Relaxed structures: Fd-3m PrPt2(110) on I-42d AgAlTe2(101)

3 cells of PrPt2(110) on 3 of AgAlTe2(101), with [001] along [11-1]; the film is strained by +4.9% and −3.8% in the plane and +0.3% along its normal. The learned potential PET-MAD placed the film on the substrate, for up to three pairs of terminations. DFT then relaxed up to 6 Å on each side of the interface, with the rest of the substrate held and the rest of the film rigid, and the same atoms of each slab alone.

The interface (24 Ag, 24 Al, 30 Pr, 60 Pt and 48 Te atoms), relaxed in r2SCAN+rVV10:
186
Lattice="-3.1689 6.7986 0 -15.8444 -6.7986 0 0 0 50.4" pbc="T T F"
Te -11.729 -2.876 7.444
Te -8.56 3.923 7.444
Te -2.223 3.923 7.444
Ag -16.081 -4.374 8.262
Ag -12.912 2.425 8.262
Ag -6.574 2.424 8.262
Ag -16.224 -1.518 8.914
Ag -9.886 -1.518 8.914
Ag -3.548 -1.518 8.914
Te -14.095 -5.696 9.374
Te -10.927 1.103 9.374
Te -4.589 1.103 9.374
Al -12.585 -3.535 9.791
Al -9.416 3.264 9.791
Al -3.079 3.264 9.791
Te -14.085 -1.505 10.613
Te -7.747 -1.505 10.613
Te -4.579 5.293 10.613
Al -15.829 -6.187 11.293
Al -12.66 0.611 11.293
Al -6.322 0.611 11.293
Te -11.081 -4.192 11.864
Te -7.912 2.606 11.864
Te -1.575 2.606 11.864
Ag -15.844 -2.064 12.695
Ag -9.507 -2.064 12.695
Ag -6.338 4.735 12.695
Te -17.557 0.005 13.396
Te -11.22 0.005 13.396
Te -4.882 0.005 13.396
Ag -12.676 -4.724 14.097
Ag -9.507 2.074 14.097
Ag -3.169 2.074 14.097
Te -14.26 -2.596 14.912
Te -7.922 -2.596 14.912
Te -4.753 4.203 14.912
Al -12.675 -0.587 15.499
Al -6.338 -0.587 15.499
Al -3.169 6.212 15.499
Te -14.131 1.482 16.2
Te -7.794 1.482 16.2
Te -1.456 1.482 16.2
Al -15.844 -3.247 16.901
Al -9.507 -3.247 16.901
Al -6.338 3.551 16.901
Te -17.429 -1.238 17.488
Te -11.091 -1.238 17.488
Te -4.753 -1.238 17.488
Ag -15.844 0.89 18.303
Ag -9.507 0.89 18.303
Ag -3.169 0.89 18.303
Te -14.389 -3.839 19.003
Te -11.22 2.959 19.003
Te -4.882 2.959 19.003
Ag -12.676 -1.77 19.704
Ag -6.338 -1.77 19.704
Ag -3.169 5.028 19.704
Te -14.26 0.358 20.519
Te -7.922 0.358 20.519
Te -1.584 0.358 20.519
Al -15.844 -4.431 21.106
Al -12.675 2.367 21.106
Al -6.338 2.368 21.106
Te -17.3 -2.362 21.807
Te -10.963 -2.362 21.807
Te -7.794 4.436 21.807
Al -15.844 -0.293 22.508
Al -9.507 -0.293 22.508
Al -3.169 -0.293 22.508
Te -14.26 -5.083 23.095
Te -11.091 1.716 23.095
Te -4.753 1.716 23.095
Ag -9.523 3.818 23.839
Ag -12.649 -3.005 23.915
Ag -3.157 3.898 24.062
Te -7.838 -0.752 24.433
Te -14.358 -0.911 24.532
Te -4.993 6.011 24.777
Ag -6.248 1.422 25.321
Ag -12.504 1.007 25.424
Ag -15.999 -5.358 25.521
Te -11.011 -3.609 26.073
Te -8.143 3.173 26.129
Al -9.189 -1.803 26.329
Al -16.044 -1.213 26.505
Al -3.653 -1.453 26.642
Te -1.827 3.556 26.635
Te -13.713 -5.621 27.227
Te -10.678 0.088 27.447
Te -4.89 0.687 27.558
Te -7.98 -2.976 28.28
Te -14.184 -1.708 28.32
Al -8.579 1.661 28.395
Al -11.634 -2.369 28.579
Pr -13.392 1.449 28.924
Pr -2.961 6.195 28.86
Te -5.809 4.89 29.077
Pt -6.696 0.555 29.509
Al -1.565 3.106 29.667
Pr -5.666 -2.113 30.283
Pr -14.161 -3.934 30.631
Pr -3.666 0.857 30.642
Pt -11.275 -3.39 30.743
Pt -16.825 -1.534 30.718
Pr -9.162 -1.289 30.696
Pt -3.71 3.923 30.731
Pt -14.378 -0.615 30.817
Pt -8.834 1.792 30.804
Pt -11.358 0.782 30.878
Pt -0.684 1.134 30.879
Pt -6.263 2.905 30.884
Pt -12.19 -1.332 32.234
Pt -16.292 0.65 32.244
Pt -6.724 0.689 32.215
Pt -10.817 3.079 32.155
Pt -1.657 3.21 32.345
Pt -5.76 5.185 32.259
Pr -13.406 1.315 33.019
Pr -2.819 5.809 33.101
Pt -12.64 -3.704 33.435
Pt -9.98 -2.562 33.416
Pt -15.289 -4.816 33.47
Pt -7.37 -1.473 33.539
Pt -2.105 0.789 33.472
Pr -7.97 3.332 33.457
Pr -15.128 -1.76 33.556
Pt -4.702 -0.414 33.554
Pr -9.951 0.5 33.591
Pr -4.534 2.75 33.55
Pt -12.089 -1.508 34.917
Pt -6.804 0.778 34.898
Pt -11.105 3.073 34.931
Pt -16.346 0.858 34.97
Pt -1.518 2.995 34.967
Pt -5.734 5.357 34.965
Pr -10.926 -4.031 36.26
Pr -14.301 -3.496 36.26
Pr -5.645 -1.765 36.26
Pt -16.848 -1.497 36.261
Pr -9.019 -1.23 36.26
Pt -14.192 -0.367 36.262
Pr -0.363 0.501 36.26
Pt -11.566 0.769 36.261
Pr -3.738 1.036 36.26
Pt -8.91 1.899 36.262
Pt -6.285 3.035 36.261
Pt -3.629 4.165 36.262
Pt -12.064 -1.541 37.585
Pt -6.783 0.726 37.585
Pt -1.501 2.992 37.585
Pt -16.299 0.756 37.693
Pt -11.018 3.022 37.693
Pt -5.736 5.288 37.693
Pr -15.128 -1.782 39.012
Pr -9.846 0.484 39.012
Pr -13.263 1.142 39.002
Pr -4.565 2.75 39.012
Pr -7.982 3.408 39.002
Pr -2.7 5.674 39.002
Pt -15.232 -4.872 39.064
Pt -12.607 -3.773 39.061
Pt -9.951 -2.606 39.064
Pt -7.326 -1.507 39.061
Pt -4.669 -0.34 39.064
Pt -2.045 0.759 39.061
Pt -12.101 -1.446 40.271
Pt -6.82 0.82 40.271
Pt -1.538 3.086 40.271
Pt -13.3 -5.693 40.825
Pt -8.019 -3.427 40.825
Pt -2.737 -1.161 40.825
Pt -14.255 -0.333 41.512
Pt -8.974 1.934 41.512
Pt -3.692 4.2 41.512
Pt -16.837 -1.427 41.57
Pt -11.556 0.839 41.57
Pt -6.274 3.105 41.57
Pr -10.832 -4.232 42.096
Pr -5.55 -1.966 42.096
Pr -0.269 0.301 42.096
Pr -14.395 -3.273 42.175
Pr -9.114 -1.007 42.175
Pr -3.832 1.259 42.175
Pt -11.94 -1.745 42.865
Pt -6.659 0.522 42.865
Pt -1.377 2.788 42.865

The strained slab of Fd-3m PrPt2(110) alone (30 Pr and 60 Pt atoms), relaxed in r2SCAN+rVV10:
90
Lattice="-3.1689 6.7986 0 -15.8444 -6.7986 0 0 0 26.88" pbc="T T F"
Pr -2.352 4.832 6.461
Pt -6.566 0.564 7.146
Pr -14.069 0.428 7.29
Pt -13.794 -2.307 7.769
Pt -1.04 -0.305 7.751
Pr -9.818 -2.029 8.05
Pr -15.123 -4.803 8.053
Pr -3.634 0.984 8.109
Pt -16.279 -1.443 8.185
Pr -5.812 -1.874 8.257
Pt -11.81 -3.957 8.449
Pt -11.399 0.752 8.425
Pt -8.916 1.778 8.41
Pt -6.535 3.051 8.35
Pt -3.996 3.838 8.438
Pt -11.002 3.135 9.52
Pt -1.593 3.12 9.552
Pt -5.945 5.31 9.614
Pt -12.189 -1.432 9.724
Pt -6.773 0.804 9.724
Pt -16.172 0.726 9.75
Pr -2.781 5.815 10.428
Pr -15.043 -1.877 10.801
Pr -13.26 1.261 10.761
Pr -9.784 0.431 10.912
Pt -2.186 0.841 10.949
Pt -15.315 -4.869 11.044
Pt -9.943 -2.531 11.026
Pt -7.285 -1.507 11.031
Pr -7.984 3.326 11.018
Pt -12.625 -3.751 11.115
Pt -4.742 -0.351 11.057
Pr -4.572 2.775 11.058
Pt -1.571 3.07 12.343
Pt -12.092 -1.462 12.399
Pt -16.359 0.766 12.441
Pt -6.831 0.766 12.394
Pt -11.043 3.012 12.358
Pt -5.748 5.356 12.386
Pr -10.946 -4.026 13.73
Pr -14.321 -3.491 13.73
Pr -5.665 -1.76 13.73
Pt -16.867 -1.492 13.731
Pr -9.039 -1.224 13.73
Pt -14.211 -0.362 13.732
Pr -0.383 0.507 13.73
Pt -11.586 0.774 13.731
Pr -3.758 1.042 13.73
Pt -8.93 1.905 13.732
Pt -6.305 3.041 13.731
Pt -3.648 4.171 13.732
Pt -12.084 -1.535 15.055
Pt -6.802 0.731 15.055
Pt -1.521 2.997 15.055
Pt -16.319 0.761 15.163
Pt -11.038 3.027 15.163
Pt -5.756 5.294 15.163
Pt -15.252 -4.867 16.534
Pt -12.627 -3.768 16.53
Pt -9.97 -2.601 16.534
Pr -15.148 -1.777 16.481
Pt -7.346 -1.502 16.53
Pt -4.689 -0.335 16.534
Pr -9.866 0.489 16.481
Pt -2.064 0.764 16.53
Pr -13.283 1.147 16.471
Pr -4.585 2.756 16.481
Pr -8.001 3.413 16.471
Pr -2.72 5.68 16.471
Pt -12.121 -1.441 17.741
Pt -6.839 0.825 17.741
Pt -1.558 3.091 17.741
Pt -13.32 -5.688 18.295
Pt -8.039 -3.422 18.295
Pt -2.757 -1.155 18.295
Pt -16.857 -1.422 19.039
Pt -14.275 -0.327 18.982
Pt -11.575 0.844 19.039
Pt -8.994 1.939 18.982
Pt -6.294 3.111 19.039
Pt -3.712 4.205 18.982
Pr -10.851 -4.226 19.565
Pr -14.415 -3.268 19.645
Pr -5.57 -1.96 19.565
Pr -9.133 -1.002 19.645
Pr -0.288 0.306 19.565
Pr -3.852 1.264 19.645
Pt -11.96 -1.739 20.334
Pt -6.678 0.527 20.334
Pt -1.397 2.793 20.334

The interface (24 Ag, 24 Al, 30 Pr, 60 Pt and 48 Te atoms), relaxed in r2SCAN+rVV10:
186
Lattice="-3.1689 6.7986 0 -15.8444 -6.7986 0 0 0 48" pbc="T T F"
Te -11.729 -2.876 6.589
Te -8.56 3.923 6.589
Te -2.223 3.923 6.589
Ag -16.081 -4.374 7.407
Ag -12.912 2.425 7.407
Ag -6.574 2.424 7.407
Ag -16.224 -1.518 8.059
Ag -9.886 -1.518 8.059
Ag -3.548 -1.518 8.059
Te -14.095 -5.696 8.519
Te -10.927 1.103 8.519
Te -4.589 1.103 8.519
Al -12.585 -3.535 8.936
Al -9.416 3.264 8.936
Al -3.079 3.264 8.936
Te -14.085 -1.505 9.759
Te -7.747 -1.505 9.759
Te -4.579 5.293 9.759
Al -15.829 -6.187 10.438
Al -12.66 0.611 10.438
Al -6.322 0.611 10.438
Te -11.081 -4.192 11.009
Te -7.912 2.606 11.009
Te -1.575 2.606 11.009
Ag -15.844 -2.064 11.841
Ag -9.507 -2.064 11.841
Ag -6.338 4.735 11.841
Te -17.557 0.005 12.542
Te -11.22 0.005 12.542
Te -4.882 0.005 12.542
Ag -12.676 -4.724 13.242
Ag -9.507 2.074 13.242
Ag -3.169 2.074 13.242
Te -14.26 -2.596 14.057
Te -7.922 -2.596 14.057
Te -4.753 4.203 14.057
Al -12.675 -0.587 14.644
Al -6.338 -0.587 14.644
Al -3.169 6.212 14.644
Te -14.131 1.482 15.345
Te -7.794 1.482 15.345
Te -1.456 1.482 15.345
Al -15.844 -3.247 16.046
Al -9.507 -3.247 16.046
Al -6.338 3.551 16.046
Te -17.429 -1.238 16.633
Te -11.091 -1.238 16.633
Te -4.753 -1.238 16.633
Ag -15.844 0.89 17.448
Ag -9.507 0.89 17.448
Ag -3.169 0.89 17.448
Te -14.389 -3.839 18.149
Te -11.22 2.959 18.149
Te -4.882 2.959 18.149
Ag -12.676 -1.77 18.85
Ag -6.338 -1.77 18.85
Ag -3.169 5.028 18.85
Te -14.26 0.358 19.664
Te -7.922 0.358 19.664
Te -1.584 0.358 19.664
Al -15.844 -4.431 20.252
Al -12.675 2.367 20.252
Al -6.338 2.368 20.252
Te -17.3 -2.362 20.952
Te -10.963 -2.362 20.952
Te -7.794 4.436 20.952
Al -15.844 -0.293 21.653
Al -9.507 -0.293 21.653
Al -3.169 -0.293 21.653
Te -14.26 -5.083 22.24
Te -11.091 1.716 22.24
Te -4.753 1.716 22.24
Ag -3.443 4.115 22.955
Ag -12.591 -3.024 23.115
Ag -9.412 3.807 23.176
Te -14.292 -0.876 23.679
Te -8.05 -0.87 23.741
Te -5.351 5.819 23.949
Ag -15.967 -6.039 24.16
Ag -6.316 1.244 24.435
Ag -12.406 1.012 24.629
Te -1.488 3.183 24.753
Te -10.966 -3.675 25.278
Al -16.012 -1.496 25.527
Te -8.007 3.108 25.536
Al -9.591 -1.52 25.772
Te -17.208 0.714 26.4
Al -6.753 5.13 26.723
Te -4.778 0.723 26.773
Te -4.058 4.547 26.943
Te -11.078 0.24 27.03
Al -2.502 2.291 27.004
Te -7.431 -1.819 27.328
Al -12.429 -3.87 27.485
Te -14.545 -2.101 27.603
Al -8.795 1.77 27.796
Pt -6.794 0.522 28.816
Pt -12.008 -1.806 28.921
Pt -16.016 0.813 28.878
Pr -3.163 6.728 28.946
Pt -10.852 2.918 28.969
Pt -5.744 4.925 28.956
Pt -1.396 2.57 29.084
Pr -9.144 -1.244 29.898
Pr -3.54 0.848 29.919
Pr -5.548 -2.05 30.088
Pr -10.682 -4.263 30.169
Pr -14.3 -3.755 30.252
Pt -16.763 -1.653 30.28
Pt -8.773 1.696 30.343
Pt -14.099 -0.531 30.447
Pt -11.517 0.615 30.373
Pt -6.11 2.697 30.371
Pt -3.54 3.968 30.38
Pt -11.964 -1.768 31.621
Pt -6.681 0.416 31.596
Pt -16.249 0.64 31.596
Pt -5.813 5.086 31.614
Pt -10.867 2.871 31.673
Pt -1.367 2.892 31.712
Pr -2.731 5.571 32.693
Pr -4.43 2.533 32.941
Pt -12.47 -3.98 33.02
Pt -9.856 -2.842 32.981
Pr -15.132 -1.932 32.989
Pt -7.24 -1.719 33.047
Pt -4.624 -0.591 33.033
Pr -9.74 0.247 32.957
Pt -2.035 0.597 32.971
Pr -13.143 0.832 32.999
Pr -7.832 3.084 32.984
Pt -15.138 -5.025 33.055
Pt -11.996 -1.703 34.355
Pt -16.22 0.562 34.355
Pt -6.715 0.563 34.355
Pt -10.938 2.828 34.355
Pt -1.434 2.829 34.355
Pt -5.657 5.094 34.355
Pr -10.832 -4.241 35.733
Pr -14.206 -3.706 35.733
Pr -5.55 -1.975 35.733
Pt -16.735 -1.708 35.734
Pr -8.925 -1.44 35.733
Pt -14.11 -0.572 35.735
Pr -0.269 0.291 35.733
Pt -11.453 0.559 35.734
Pr -3.643 0.826 35.733
Pt -8.828 1.695 35.735
Pt -6.172 2.825 35.734
Pt -3.547 3.961 35.735
Pt -11.982 -1.725 37.125
Pt -6.7 0.541 37.125
Pt -16.232 0.579 37.13
Pt -10.95 2.846 37.13
Pt -1.419 2.807 37.125
Pt -5.669 5.112 37.13
Pr -15.048 -2.009 38.405
Pr -9.767 0.257 38.405
Pr -13.149 0.862 38.406
Pr -4.486 2.524 38.405
Pr -7.867 3.128 38.406
Pr -2.586 5.394 38.406
Pt -12.51 -3.975 38.533
Pt -7.229 -1.708 38.533
Pt -1.947 0.558 38.533
Pt -15.163 -5.098 38.554
Pt -9.881 -2.832 38.554
Pt -4.6 -0.566 38.554
Pt -11.874 -1.973 40.224
Pt -6.593 0.293 40.224
Pt -16.349 0.84 40.233
Pt -1.312 2.56 40.224
Pt -11.068 3.106 40.233
Pt -5.786 5.372 40.233
Pt -16.739 -1.705 40.891
Pt -14.108 -0.567 40.858
Pt -11.458 0.561 40.891
Pt -8.827 1.699 40.858
Pt -6.176 2.827 40.891
Pt -3.545 3.965 40.858
Pr -10.761 -4.402 41.35
Pr -14.291 -3.52 41.366
Pr -5.479 -2.136 41.35
Pr -9.01 -1.254 41.366
Pr -0.198 0.13 41.35
Pr -3.728 1.012 41.366

The strained slab of Fd-3m PrPt2(110) alone (30 Pr and 60 Pt atoms), relaxed in r2SCAN+rVV10:
90
Lattice="-3.1689 6.7986 0 -15.8444 -6.7986 0 0 0 25.92" pbc="T T F"
Pr -13.642 2.066 6.738
Pr -8.358 4.329 6.727
Pr -3.077 6.593 6.717
Pt -16.113 0.576 6.946
Pt -10.83 2.843 6.946
Pt -5.548 5.108 6.945
Pt -11.674 -2.149 7.142
Pt -6.388 0.115 7.142
Pt -1.108 2.378 7.143
Pr -14.075 -3.807 8.064
Pr -8.785 -1.536 8.063
Pr -3.503 0.727 8.063
Pt -16.672 -1.785 8.218
Pt -11.387 0.479 8.22
Pt -6.105 2.745 8.22
Pt -14.031 -0.644 8.274
Pt -8.748 1.625 8.273
Pt -3.467 3.89 8.271
Pt -16.201 0.511 9.608
Pt -10.923 2.776 9.608
Pt -5.641 5.042 9.608
Pt -11.943 -1.694 9.675
Pt -6.662 0.573 9.675
Pt -1.38 2.84 9.675
Pr -13.229 0.992 10.679
Pr -7.948 3.261 10.675
Pr -2.669 5.53 10.671
Pr -15.04 -1.968 10.946
Pr -9.755 0.299 10.946
Pr -4.474 2.565 10.945
Pt -15.14 -5.061 11.001
Pt -12.544 -3.951 10.965
Pt -9.859 -2.796 11.001
Pt -7.264 -1.685 10.964
Pt -4.578 -0.53 11.001
Pt -1.983 0.582 10.965
Pt -11.991 -1.688 12.317
Pt -16.214 0.577 12.317
Pt -6.709 0.578 12.317
Pt -10.932 2.843 12.317
Pt -1.428 2.844 12.317
Pt -5.651 5.109 12.317
Pr -10.826 -4.226 13.695
Pr -14.2 -3.691 13.695
Pr -5.544 -1.96 13.695
Pt -16.729 -1.692 13.696
Pr -8.919 -1.424 13.695
Pt -14.104 -0.556 13.697
Pr -0.263 0.307 13.695
Pt -11.448 0.574 13.696
Pr -3.638 0.842 13.695
Pt -8.822 1.71 13.697
Pt -6.166 2.84 13.696
Pt -3.541 3.976 13.697
Pt -11.976 -1.71 15.087
Pt -16.226 0.595 15.092
Pt -6.695 0.557 15.087
Pt -1.413 2.823 15.087
Pt -10.944 2.861 15.092
Pt -5.663 5.127 15.092
Pr -15.043 -1.993 16.367
Pr -9.761 0.273 16.367
Pr -13.143 0.877 16.367
Pr -4.48 2.539 16.367
Pr -7.862 3.143 16.367
Pr -2.58 5.41 16.367
Pt -15.157 -5.083 16.516
Pt -12.504 -3.959 16.495
Pt -9.876 -2.817 16.516
Pt -7.223 -1.693 16.495
Pt -4.594 -0.551 16.516
Pt -1.941 0.573 16.495
Pt -11.869 -1.957 18.186
Pt -6.587 0.309 18.186
Pt -16.343 0.855 18.195
Pt -1.306 2.575 18.186
Pt -11.062 3.122 18.195
Pt -5.78 5.388 18.195
Pt -14.103 -0.552 18.82
Pt -8.821 1.714 18.82
Pt -3.54 3.981 18.82
Pt -16.733 -1.69 18.853
Pt -11.452 0.577 18.853
Pt -6.17 2.843 18.853
Pr -10.755 -4.387 19.312
Pr -14.286 -3.505 19.328
Pr -5.474 -2.12 19.312
Pr -9.004 -1.239 19.328
Pr -0.192 0.146 19.312
Pr -3.723 1.027 19.328

The interface (24 Ag, 24 Al, 30 Pr, 60 Pt and 48 Te atoms), relaxed in r2SCAN+rVV10:
186
Lattice="-3.1689 6.7986 0 -15.8444 -6.7986 0 0 0 50.4" pbc="T T F"
Te -14.189 -5.62 7.267
Te -11.02 1.178 7.267
Te -4.682 1.178 7.267
Te -14.21 -1.415 8.225
Te -7.873 -1.415 8.225
Te -4.704 5.383 8.225
Al -13.091 -3.708 8.519
Al -9.923 3.091 8.519
Al -3.585 3.091 8.519
Al -15.841 -6.289 9.143
Al -12.672 0.51 9.143
Al -6.334 0.51 9.143
Te -10.961 -4.158 9.873
Te -7.792 2.64 9.873
Te -1.454 2.64 9.873
Ag -15.698 -1.937 10.521
Ag -9.36 -1.937 10.521
Ag -6.191 4.862 10.521
Te -17.58 -0.021 11.293
Te -11.242 -0.021 11.293
Te -4.904 -0.021 11.293
Ag -12.696 -4.738 11.972
Ag -9.527 2.061 11.972
Ag -3.189 2.061 11.972
Te -14.26 -2.596 12.815
Te -7.922 -2.596 12.815
Te -4.753 4.203 12.815
Al -12.675 -0.587 13.402
Al -6.338 -0.587 13.402
Al -3.169 6.212 13.402
Te -14.131 1.482 14.103
Te -7.794 1.482 14.103
Te -1.456 1.482 14.103
Al -15.844 -3.247 14.803
Al -9.507 -3.247 14.803
Al -6.338 3.551 14.803
Te -17.429 -1.238 15.391
Te -11.091 -1.238 15.391
Te -4.753 -1.238 15.391
Ag -15.844 0.89 16.205
Ag -9.507 0.89 16.205
Ag -3.169 0.89 16.205
Te -14.389 -3.839 16.906
Te -11.22 2.959 16.906
Te -4.882 2.959 16.906
Ag -12.676 -1.77 17.607
Ag -6.338 -1.77 17.607
Ag -3.169 5.028 17.607
Te -14.26 0.358 18.422
Te -7.922 0.358 18.422
Te -1.584 0.358 18.422
Al -15.844 -4.431 19.009
Al -12.675 2.367 19.009
Al -6.338 2.368 19.009
Te -17.3 -2.362 19.71
Te -10.963 -2.362 19.71
Te -7.794 4.436 19.71
Al -15.844 -0.293 20.411
Al -9.507 -0.293 20.411
Al -3.169 -0.293 20.411
Te -14.26 -5.083 20.998
Te -11.091 1.716 20.998
Te -4.753 1.716 20.998
Ag -12.676 -2.954 21.812
Ag -9.507 3.844 21.812
Ag -3.169 3.844 21.812
Te -14.389 -0.885 22.513
Te -8.051 -0.885 22.513
Te -4.882 5.913 22.513
Ag -15.844 -5.615 23.214
Ag -12.675 1.184 23.214
Ag -6.338 1.184 23.214
Te -11.177 -3.592 23.98
Te -17.374 -3.421 23.998
Te -7.894 3.362 23.974
Al -9.662 -1.537 24.479
Al -3.252 -1.326 24.581
Al -15.731 -1.484 24.707
Te -17.347 0.499 25.378
Te -4.548 0.85 25.398
Te -11.074 0.417 25.451
Al -9.428 2.417 25.894
Al -12.703 -4.216 26.038
Al -3.134 3.061 26.024
Te -7.992 -2.412 26.288
Te -4.931 4.935 26.629
Te -14.077 -2.084 26.705
Ag -6.232 -0.445 27.204
Ag -18.545 -0.104 27.825
Te -14.346 1.623 27.949
Te -7.961 1.726 27.96
Ag -7.415 4.486 27.962
Te -1.816 3.37 28.236
Ag -11.631 -0.77 28.291
Pr -3.437 0.626 28.896
Ag -15.215 -1.245 29.235
Pr -8.508 -2.068 29.379
Pt -11.245 -3.258 29.725
Ag -10.091 1.3 29.667
Pt -5.771 -1.023 29.807
Pt -0.665 1.278 29.787
Pr -13.628 -5.098 30.235
Pr -2.943 5.42 30.883
Pt -10.785 -0.982 30.998
Pr -13.105 1.133 30.993
Pr -7.831 3.379 30.974
Pt -5.311 1.28 31.126
Pt -15.958 -3.183 31.224
Pt -13.344 -2.079 31.198
Pt -7.893 0.209 31.177
Pt -2.705 2.416 31.199
Pt -15.621 -0.611 31.879
Pt -16.326 -5.58 32.433
Pt -10.098 1.238 32.435
Pt -4.867 3.458 32.447
Pt -11.166 -3.259 32.451
Pt -5.835 -1.049 32.463
Pr -8.802 -1.543 33.368
Pr -3.445 0.679 33.379
Pr -14.133 -3.652 33.594
Pt -14.807 1.178 33.71
Pr -17.577 -3.054 33.772
Pr -12.227 -0.775 33.794
Pt -17.436 0.072 33.767
Pr -6.984 1.428 33.804
Pt -12.2 2.276 33.812
Pt -9.484 3.426 33.8
Pt -6.912 4.526 33.832
Pt -4.167 5.682 33.77
Pt -15.303 -1.133 35.018
Pt -16.385 -5.617 35.124
Pt -11.14 -3.388 35.147
Pt -5.833 -1.088 35.15
Pt -10.042 1.172 35.145
Pt -4.765 3.452 35.162
Pr -13.345 -5.343 36.481
Pt -15.892 -3.344 36.482
Pr -8.064 -3.076 36.481
Pt -13.236 -2.214 36.482
Pt -10.611 -1.078 36.482
Pr -2.782 -0.81 36.481
Pt -7.955 0.053 36.482
Pr -13.139 0.921 36.48
Pt -5.329 1.189 36.482
Pt -2.673 2.319 36.482
Pr -7.858 3.187 36.48
Pr -2.576 5.453 36.48
Pt -11.108 -3.387 37.806
Pt -5.827 -1.121 37.806
Pt -0.546 1.145 37.806
Pt -15.344 -1.091 37.913
Pt -10.062 1.175 37.913
Pt -4.781 3.442 37.913
Pr -14.172 -3.629 39.232
Pr -17.589 -2.971 39.222
Pr -8.891 -1.363 39.232
Pr -12.307 -0.705 39.222
Pr -3.609 0.904 39.232
Pr -7.026 1.561 39.222
Pt -17.445 0.079 39.285
Pt -14.821 1.179 39.281
Pt -12.164 2.346 39.285
Pt -9.539 3.445 39.281
Pt -6.882 4.612 39.285
Pt -4.258 5.711 39.281
Pt -11.145 -3.293 40.492
Pt -5.864 -1.027 40.492
Pt -0.582 1.239 40.492
Pt -15.514 -0.741 41.045
Pt -10.232 1.525 41.045
Pt -4.951 3.791 41.045
Pt -13.3 -2.179 41.732
Pt -8.018 0.087 41.732
Pt -2.737 2.353 41.732
Pt -15.881 -3.274 41.79
Pt -10.6 -1.007 41.79
Pt -5.318 1.259 41.79
Pr -13.045 0.72 42.316
Pr -7.763 2.986 42.316
Pr -2.482 5.253 42.316
Pr -13.44 -5.12 42.395
Pr -8.158 -2.854 42.395
Pr -2.877 -0.588 42.395
Pt -16.266 -5.857 43.085
Pt -10.984 -3.591 43.085
Pt -5.703 -1.325 43.085
